Relaxed structures: F-43m NbRuSb(100) on Cmcm SnSe(010)

2 cells of NbRuSb(100) on 2 of SnSe(010), with [001] along [101]; the film is strained by −2.1% and −2.8% in the plane and +2.5% along its normal. The learned potential PET-MAD placed the film on the substrate, for up to three pairs of terminations. DFT then relaxed up to 6 Å on each side of the interface, with the rest of the substrate held and the rest of the film rigid, and the same atoms of each slab alone.

The interface (16 Nb, 16 Ru, 16 Sb, 16 Se and 16 Sn atoms), relaxed in r2SCAN+rVV10:
80
Lattice="4.2284 4.2553 0 -4.2284 4.2553 0 0 0 60.48" pbc="T T F"
Sn -3.308 4.089 6.712
Sn 0.921 4.089 6.712
Se -1.036 2.057 6.958
Se -1.036 6.312 6.958
Se -3.156 4.179 9.413
Se 1.073 4.179 9.413
Sn -1.209 1.939 9.661
Sn -1.209 6.195 9.661
Sn 1.057 2.128 12.649
Sn 1.057 6.383 12.649
Se -1.057 4.255 12.895
Se 3.171 4.255 12.895
Se 1.057 2.128 15.355
Se 1.057 6.383 15.355
Sn -1.057 4.255 15.601
Sn 3.171 4.255 15.601
Sn -3.171 4.255 18.518
Sn 1.057 4.255 18.518
Se -1.057 2.128 18.764
Se -1.057 6.383 18.764
Se -3.171 4.255 21.224
Se 1.057 4.255 21.224
Sn -1.057 2.128 21.47
Sn -1.057 6.383 21.47
Sn 1.314 2.009 24.333
Sn 1.148 6.194 24.315
Se -0.973 4.402 24.842
Se 3.007 4.164 24.887
Se 1.14 6.545 26.991
Se 0.809 2.021 27.103
Sn -1.076 3.932 27.553
Sn 3.294 4.054 27.591
Ru -1.869 6.066 29.056
Sb 0.458 6.087 30.434
Sb 0.135 1.853 30.461
Nb 2.431 3.906 30.506
Nb -1.788 4.037 30.558
Ru -3.929 3.958 32.075
Ru 0.303 3.984 32.091
Nb 0.295 1.845 33.633
Nb 0.303 6.1 33.632
Sb -1.819 3.971 33.667
Sb 2.415 3.972 33.658
Ru -1.82 1.844 35.216
Ru -1.82 6.099 35.216
Sb 0.293 1.843 36.799
Nb -1.82 3.974 36.794
Nb 2.408 3.974 36.794
Sb 0.293 6.098 36.799
Ru -3.935 3.972 38.368
Ru 0.294 3.971 38.368
Nb 0.294 1.846 39.945
Nb 0.294 6.101 39.945
Sb -1.821 3.97 39.95
Sb 2.407 3.97 39.95
Ru -1.82 1.844 41.519
Ru -1.82 6.099 41.519
Sb 0.293 1.843 43.102
Nb -1.82 3.974 43.097
Nb 2.408 3.974 43.097
Sb 0.293 6.098 43.102
Ru -3.935 3.972 44.67
Ru 0.294 3.971 44.67
Nb 0.294 1.846 46.248
Nb 0.294 6.101 46.248
Sb -1.821 3.97 46.253
Sb 2.407 3.97 46.253
Ru -1.82 1.844 47.822
Ru -1.82 6.099 47.822
Sb 0.288 1.846 49.37
Nb -1.82 3.988 49.409
Nb 2.408 3.965 49.41
Sb 0.299 6.102 49.368
Ru -3.935 3.973 50.947
Ru 0.294 3.975 50.947
Nb 0.146 1.848 52.409
Nb 0.44 6.104 52.406
Sb 2.408 3.71 52.724
Sb -1.819 4.232 52.718
Ru -1.815 1.842 53.79

The strained slab of F-43m NbRuSb(100) alone (16 Nb, 16 Ru and 16 Sb atoms), relaxed in r2SCAN+rVV10:
48
Lattice="4.2284 4.2553 0 -4.2284 4.2553 0 0 0 38.4" pbc="T T F"
Ru -1.854 6.117 6.927
Sb 0.015 1.86 8.04
Sb 0.505 6.115 8.04
Nb 2.374 3.859 8.279
Nb -1.854 4.115 8.279
Ru 0.26 3.987 9.77
Ru 0.26 8.243 9.77
Nb 0.256 1.86 11.295
Nb 0.264 6.115 11.295
Sb -1.854 3.984 11.356
Sb 2.374 3.99 11.356
Ru -1.854 6.114 12.896
Ru 2.374 6.114 12.896
Sb 0.259 1.858 14.479
Nb -1.854 3.989 14.474
Nb 2.374 3.989 14.474
Sb 0.259 6.113 14.479
Ru 0.26 3.987 16.047
Ru 0.26 8.242 16.047
Nb 0.26 1.861 17.625
Sb -1.855 3.985 17.63
Sb 2.373 3.985 17.63
Nb 0.26 6.117 17.625
Ru -1.854 6.114 19.199
Ru 2.374 6.114 19.199
Sb 0.259 1.858 20.781
Nb -1.854 3.989 20.776
Nb 2.374 3.989 20.776
Sb 0.259 6.113 20.781
Ru 0.26 3.987 22.35
Ru 0.26 8.242 22.35
Nb 0.26 1.861 23.928
Sb -1.855 3.985 23.933
Sb 2.373 3.985 23.933
Nb 0.26 6.117 23.928
Ru -1.854 6.114 25.501
Ru 2.374 6.114 25.501
Sb 0.254 1.862 27.05
Sb 0.266 6.117 27.048
Nb -1.854 4.003 27.088
Nb 2.374 3.98 27.09
Ru 0.26 3.991 28.626
Ru 0.259 8.244 28.627
Nb 0.112 1.863 30.088
Nb 0.406 6.119 30.085
Sb 2.374 3.725 30.403
Sb -1.853 4.247 30.398
Ru 2.379 6.113 31.469
